Relaxed surfaces of MoAs6P7Hg7 (R3)

Miller indices refer to the conventional cell with roughly a = 9.0 Å, c = 21.7 Å. A slab's termination, or an adsorbate's site, needn't be the most stable one. Unless it was free, the lattice is the bulk crystal's, which may come from another functional.

A (0001) slab (24 As, 28 Hg, 4 Mo and 28 P atoms), relaxed in r2SCAN+rVV10 with the first 40 atoms held:
84
Lattice="9.0918 0 0 0.0053 15.7485 0 0 0 25.866" pbc="T T F"
Hg 1.881 0.64 11.412
Hg 7.59 1.307 11.41
Hg 4.155 5.919 11.414
Hg 6.429 8.514 11.412
Hg 3.047 9.181 11.41
Hg 8.703 13.793 11.414
Hg 1.354 3.814 11.54
Hg 7.169 4.79 11.54
Hg 0.564 7.13 11.543
Hg 5.903 11.688 11.54
Hg 2.626 12.664 11.54
Hg 5.112 15.004 11.543
Hg 4.548 2.613 11.639
Hg 0.005 10.487 11.639
P 8.401 3.319 14.227
P 1.997 5.597 14.234
P 7.776 6.786 14.23
P 3.858 11.194 14.227
P 6.545 13.471 14.234
P 3.233 14.66 14.23
P 4.542 7.858 14.288
P 9.091 15.732 14.288
P 5.778 1.221 14.516
P 2.722 2.23 14.513
P 5.125 4.376 14.515
P 1.235 9.095 14.516
P 7.271 10.105 14.513
P 0.582 12.25 14.515
As 1.26 3.755 15.528
As 7.179 4.877 15.528
As 0.642 7.067 15.534
As 5.809 11.63 15.528
As 2.636 12.751 15.528
As 5.191 14.942 15.534
As 1.932 0.324 15.623
As 7.824 1.494 15.624
As 3.869 6.011 15.627
As 6.48 8.199 15.623
As 3.281 9.368 15.624
As 8.418 13.885 15.627
P 3.874 0.733 7.326
P 6.516 2.979 7.323
P 3.252 4.143 7.325
P 0.003 5.243 7.344
P 8.422 8.607 7.326
P 1.973 10.854 7.323
P 7.801 12.018 7.325
P 4.551 13.117 7.344
P 0.604 1.761 7.542
P 5.776 6.463 7.547
P 2.72 7.505 7.542
P 5.152 9.635 7.542
P 1.233 14.337 7.547
P 7.268 15.379 7.542
As 5.822 1.135 8.624
As 2.626 2.259 8.627
As 5.196 4.46 8.629
As 1.279 9.009 8.624
As 7.175 10.133 8.627
As 0.653 12.334 8.629
As 8.421 3.386 8.663
As 1.947 5.589 8.664
As 7.822 6.754 8.664
As 3.877 11.26 8.663
As 6.496 13.464 8.664
As 3.279 14.628 8.664
Mo 4.549 7.87 9.128
Mo 0.006 15.745 9.128
Mo 4.542 2.61 16.089
Mo 9.09 10.485 16.089
Hg 4.074 0.579 18.223
Hg 6.534 3.226 18.218
Hg 3.011 4.025 18.22
Hg 8.623 8.453 18.223
Hg 1.991 11.101 18.218
Hg 7.559 11.899 18.22
Hg 0.54 1.837 18.572
Hg 0.002 5.229 18.587
Hg 5.891 6.464 18.574
Hg 2.664 7.404 18.564
Hg 5.089 9.711 18.572
Hg 4.55 13.103 18.587
Hg 1.348 14.338 18.574
Hg 7.212 15.278 18.564

A (0001) slab (24 As, 28 Hg, 4 Mo and 28 P atoms), relaxed in r2SCAN+rVV10 with the first 22 atoms held:
84
Lattice="9.0918 0 0 0.0053 15.7485 0 0 0 28.4545" pbc="T T F"
Hg 4.15 0.661 14.002
Hg 6.424 3.255 14.001
Hg 3.041 3.923 13.998
Hg 8.698 8.535 14.002
Hg 1.881 11.129 14.001
Hg 7.59 11.797 13.998
Hg 0.559 1.871 14.132
Hg 5.898 6.43 14.128
Hg 2.62 7.405 14.128
Hg 5.107 9.745 14.132
Hg 1.354 14.304 14.128
Hg 7.169 15.28 14.128
Hg 9.091 5.228 14.227
Hg 4.548 13.103 14.227
P 1.992 0.338 16.822
P 7.771 1.527 16.819
P 3.853 5.935 16.816
P 6.54 8.213 16.822
P 3.227 9.402 16.819
P 8.401 13.809 16.816
P 4.537 2.6 16.877
P 9.086 10.474 16.877
Hg 4.604 2.597 7.331
P 8.414 3.348 9.911
P 1.969 5.597 9.907
P 7.794 6.759 9.902
P 4.545 7.86 9.924
P 3.875 11.224 9.905
P 6.518 13.468 9.905
P 3.257 14.634 9.911
P 0.005 15.732 9.924
P 1.226 9.083 10.125
P 7.266 10.12 10.123
P 0.604 12.248 10.122
P 5.772 1.202 10.176
P 2.717 2.247 10.155
P 5.145 4.377 10.165
As 1.267 3.759 11.214
As 7.181 4.881 11.219
As 0.645 7.08 11.206
As 6.49 8.205 11.243
As 3.273 9.372 11.243
As 5.824 11.622 11.205
As 2.626 12.746 11.207
As 8.423 13.874 11.244
As 5.196 14.932 11.227
As 1.939 0.321 11.254
As 7.836 1.494 11.26
As 3.864 6.017 11.258
Mo 4.541 2.612 11.735
Mo 9.093 10.486 11.715
P 1.237 3.816 17.101
P 7.243 4.855 17.132
P 0.596 6.998 17.135
P 2.705 12.726 17.107
P 5.131 14.886 17.094
P 5.776 11.693 17.151
As 0.635 1.801 18.137
As 1.252 14.253 18.131
As 7.182 15.369 18.123
As 3.866 0.765 18.217
As 6.458 2.928 18.218
As 3.285 4.098 18.204
As 5.791 6.387 18.159
As 2.649 7.496 18.157
As 8.414 8.644 18.213
As 5.177 9.658 18.16
As 1.92 10.813 18.209
As 7.841 11.978 18.223
Mo 9.092 5.205 18.66
Mo 4.533 13.128 18.662
Hg 8.382 3.237 20.817
Hg 2.044 5.429 20.825
Hg 7.941 6.864 20.833
Hg 3.859 11.197 20.812
Hg 6.556 13.618 20.801
Hg 3.065 14.62 20.811
Hg 5.825 1.115 21.168
Hg 2.583 2.116 21.153
Hg 5.125 4.423 21.171
Hg 1.365 9.125 21.183
Hg 7.153 10.085 21.17
Hg 0.565 12.408 21.18
Hg 9.05 15.745 21.175
